Relaxed surfaces of Eu2Te4O11 (C2/c)

Miller indices refer to the conventional cell with roughly a = 12.6 Å, b = 5.2 Å, c = 16.2 Å, beta = 106.0°. A slab's termination, or an adsorbate's site, needn't be the most stable one. Unless it was free, the lattice is the bulk crystal's, which may come from another functional.

A (001) slab (8 Eu, 44 O and 16 Te atoms, net moment 48 μB), relaxed in r2SCAN:
68
Lattice="5.2073 0 0 0 12.5521 0 0 0 31.1498" pbc="T T F"
O 2.28 9.024 8.23
Te 1.388 10.632 8.451
Te 3.633 5.021 8.676
O 0.231 5.195 8.94
O 2.807 11.654 9.028
O 3.006 6.619 9.55
Te 4.147 8.341 9.569
O 0.233 0.402 9.677
Te 1.406 1.833 9.696
O 3.021 4.029 10.128
O 0.424 10.173 10.075
O 0.163 7.503 10.783
O 2.746 1.272 10.882
O 0.533 3.02 10.88
O 3.23 9.283 10.882
Eu 3.946 11.747 11.019
Eu 1.21 5.407 11.124
Eu 1.282 9.046 12.182
Eu 3.868 2.751 12.273
O 4.579 5.174 12.422
O 2.404 6.946 12.418
O 2.021 11.467 12.358
O 5.014 0.684 12.505
O 2.097 4.233 13.208
O 4.767 10.516 13.19
Te 3.711 6.325 13.614
O 4.876 7.817 13.614
Te 1.156 12.546 13.616
O 2.253 1.551 13.671
O 4.909 2.971 14.342
O 2.358 9.232 14.27
Te 1.413 3.465 14.802
Te 4.054 9.749 14.768
O 0.722 5.181 15.575
O 3.366 11.457 15.575
Te 1.413 6.897 16.348
Te 4.054 0.614 16.381
O 4.909 7.392 16.807
O 2.358 1.131 16.88
O 4.876 2.546 17.536
Te 3.711 4.037 17.536
O 2.253 8.812 17.479
Te 1.156 10.369 17.534
O 2.097 6.129 17.942
O 4.767 12.399 17.96
O 5.014 9.679 18.645
O 2.404 3.417 18.732
O 4.579 5.188 18.728
O 2.021 11.448 18.792
Eu 3.868 7.612 18.877
Eu 1.282 1.317 18.967
Eu 1.21 4.956 20.026
Eu 3.946 11.168 20.131
O 3.23 1.08 20.268
O 0.533 7.343 20.27
O 2.746 9.091 20.268
O 0.163 2.86 20.367
O 3.021 6.334 21.021
O 0.424 0.19 21.075
Te 1.406 8.529 21.454
O 0.233 9.96 21.473
Te 4.147 2.021 21.581
O 3.006 3.743 21.6
O 2.807 11.261 22.122
O 0.231 5.168 22.21
Te 3.633 5.342 22.473
Te 1.388 12.283 22.699
O 2.28 1.339 22.92

A (001) slab (4 Eu, 22 O and 8 Te atoms, net moment 26 μB), relaxed in r2SCAN with the first 14 atoms held:
34
Lattice="5.2073 0 0 -2.6036 6.276 0 0 0 30.3618" pbc="T T F"
Eu 3.886 2.757 12.237
O -0.585 5.185 12.383
O -0.197 0.666 12.493
O 2.152 4.23 13.202
Te 1.153 0.007 13.621
O 2.265 1.549 13.636
O -0.263 2.977 14.311
Te 1.447 3.464 14.787
O 0.772 5.181 15.575
Te 4.051 0.623 16.363
O 2.341 1.11 16.839
O -0.339 2.538 17.513
Te -1.451 4.08 17.528
O 2.152 6.132 17.948
O 3.147 4.548 6.962
Te -1.451 5.038 8.559
O 0.339 5.174 8.8
O 0.448 0.372 9.288
Te 1.659 2.114 9.449
O 3.009 3.952 9.902
O 2.847 1.285 10.585
O 0.585 2.954 10.679
Eu 1.296 5.423 11.115
O 2.451 3.4 18.689
O -0.634 5.138 18.849
Eu 1.334 1.307 18.887
Eu 1.308 4.915 20.056
O 3.242 1.097 20.437
O 0.324 2.755 20.6
O 0.419 0.093 21.352
Te 4.282 1.951 21.678
O 3.1 3.683 21.807
O 0.279 5.19 22.415
Te -1.518 5.26 22.723

A (101) slab (12 Eu, 66 O and 24 Te atoms, net moment 72 μB), relaxed in r2SCAN:
102
Lattice="5.2073 0 0 0 23.0828 0 0 0 28.1608" pbc="T T F"
Te 3.849 10.961 7.701
Te 3.962 22.503 7.701
O 4.995 0.946 7.766
O 2.816 12.487 7.766
O 2.826 9.766 8.728
O 4.985 21.307 8.728
O 2.913 3.601 8.863
O 0.044 11.375 8.883
O 4.898 15.142 8.863
O 2.56 22.917 8.883
Eu 1.391 1.838 9.214
Te 3.667 7.578 9.203
O 0.118 8.367 9.173
Eu 1.212 13.38 9.214
Te 4.144 19.12 9.203
O 2.486 19.908 9.173
O 4.395 5.904 9.939
O 3.416 17.446 9.939
O 0.217 3.409 10.3
O 2.386 14.95 10.3
Te 3.718 4.107 10.45
Te 4.093 15.648 10.45
Eu 1.233 9.857 10.553
Eu 1.371 21.398 10.553
O 0.236 0.406 10.658
O 2.367 11.947 10.658
O 2.939 8.142 10.859
O 4.871 19.684 10.859
O 2.949 1.789 10.989
O 4.862 13.33 10.989
O 4.565 10.545 11.704
O 3.246 22.086 11.704
Te 4.097 0.644 11.961
Te 1.427 6.34 11.968
Te 3.714 12.186 11.961
Te 1.176 17.882 11.968
O 0.538 7.975 12.136
O 2.066 19.517 12.136
O 0.355 5.191 13.04
O 2.125 10.42 12.985
O 2.248 16.732 13.04
O 0.479 21.961 12.985
O 2.793 6.609 13.239
O 5.018 18.15 13.239
Eu 3.855 8.682 13.282
Eu 3.956 20.223 13.282
Te 1.188 3.008 13.497
Te 1.415 14.549 13.497
O 2.905 3.658 13.574
O 4.906 15.2 13.574
O 1.82 1.201 14.08
O 0.783 12.742 14.08
O 4.906 10.284 14.587
O 2.905 21.825 14.587
Te 1.415 10.935 14.664
Te 1.188 22.476 14.664
Eu 3.956 5.261 14.879
O 5.018 7.334 14.922
Eu 3.855 16.802 14.879
O 2.793 18.875 14.922
O 2.248 8.752 15.121
O 0.355 20.293 15.121
O 0.479 3.523 15.176
O 2.125 15.064 15.176
O 2.066 5.967 16.024
O 0.538 17.508 16.024
Te 4.097 1.757 16.2
Te 1.176 7.602 16.193
Te 3.714 13.298 16.2
Te 1.427 19.143 16.193
O 3.246 3.397 16.457
O 4.565 14.939 16.457
O 2.949 0.612 17.172
O 4.862 12.154 17.172
O 4.871 5.8 17.301
O 2.939 17.342 17.301
O 0.236 1.995 17.502
O 2.367 13.536 17.502
Eu 1.371 4.086 17.608
Eu 1.233 15.627 17.608
Te 4.093 9.836 17.711
Te 3.718 21.377 17.711
O 2.386 10.534 17.861
O 0.217 22.075 17.861
O 3.416 8.038 18.222
O 4.395 19.579 18.222
Eu 1.391 0.563 18.947
Eu 1.212 12.104 18.947
O 2.486 5.575 18.988
Te 4.144 6.364 18.958
O 0.118 17.117 18.988
Te 3.667 17.905 18.958
O 2.56 2.567 19.277
O 4.898 10.342 19.297
O 0.044 14.109 19.277
O 2.913 21.883 19.297
O 4.985 4.177 19.433
O 2.826 15.718 19.433
O 4.995 1.455 20.395
O 2.816 12.997 20.395
Te 3.962 2.981 20.46
Te 3.849 14.522 20.46

A (201) slab (8 Eu, 44 O and 16 Te atoms, net moment 50 μB), relaxed in r2SCAN with the first 31 atoms held:
68
Lattice="5.2073 0 0 2.6036 18.9655 0 0 0 27.4439" pbc="T T F"
O 2.406 1.895 11.718
O 3.056 10.551 11.672
Te 3.756 14.777 11.713
O 4.868 0.453 11.806
O 4.622 13.135 11.926
Te 3.76 6.437 12.104
O 5.47 5.77 12.24
O 4.945 18.058 12.608
Te 6.654 17.391 12.744
O 5.792 10.693 12.922
O 2.943 4.409 13.042
O 5.405 2.967 13.13
Te 1.451 9.051 13.135
O 2.152 13.277 13.176
Eu 1.283 0.932 13.592
O 5.98 15.774 13.722
Eu 3.886 11.65 13.852
Te 4.055 3.531 14.309
O 2.801 9.615 14.314
O 7.359 18.271 14.268
O 5.546 8.173 14.402
O 3.189 1.889 14.522
Te 6.654 14.157 14.7
O 4.945 13.49 14.836
O 2.866 6.812 15.204
Te 1.156 6.145 15.34
O 4.622 18.413 15.518
O 2.265 12.129 15.638
O 5.01 10.687 15.726
Te 3.756 16.771 15.731
O 0.452 2.031 15.772
O 3.089 13.739 7.359
Te 4.091 12.272 7.893
O 5.067 16.567 7.866
Eu 6.748 14.976 8.476
O 5.369 13.161 8.951
O 2.908 11.572 9.154
O 2.579 16.955 9.259
Te 4.376 17.318 9.384
O 5.361 10.348 9.879
Te 3.727 9.553 10.201
O 4.803 2.886 10.261
O 4.956 15.724 10.432
O 2.484 14.237 10.472
Te 3.806 1.372 10.564
O 3.009 5.634 10.616
Eu 6.503 12.076 10.941
O 4.516 8.125 11.261
Eu 1.358 4.031 11.371
Eu 3.974 8.568 16.064
O 1.944 4.437 16.151
Eu 3.888 0.544 16.496
O 5.6 6.902 16.838
Te 6.438 11.164 16.885
O 2.5 17.328 16.983
O 2.179 9.586 17.087
O 4.947 15.834 17.099
Te 1.091 3.078 17.222
O 2.697 2.244 17.614
O 4.875 12.929 18.098
O 0.251 1.073 18.324
Te 4.351 14.595 18.457
O 2.55 14.801 18.542
O 5.352 18.509 18.504
Eu 6.859 16.909 19.136
Te 1.556 0.558 19.553
O 5.143 15.408 19.872
O 3.207 18.096 20.268
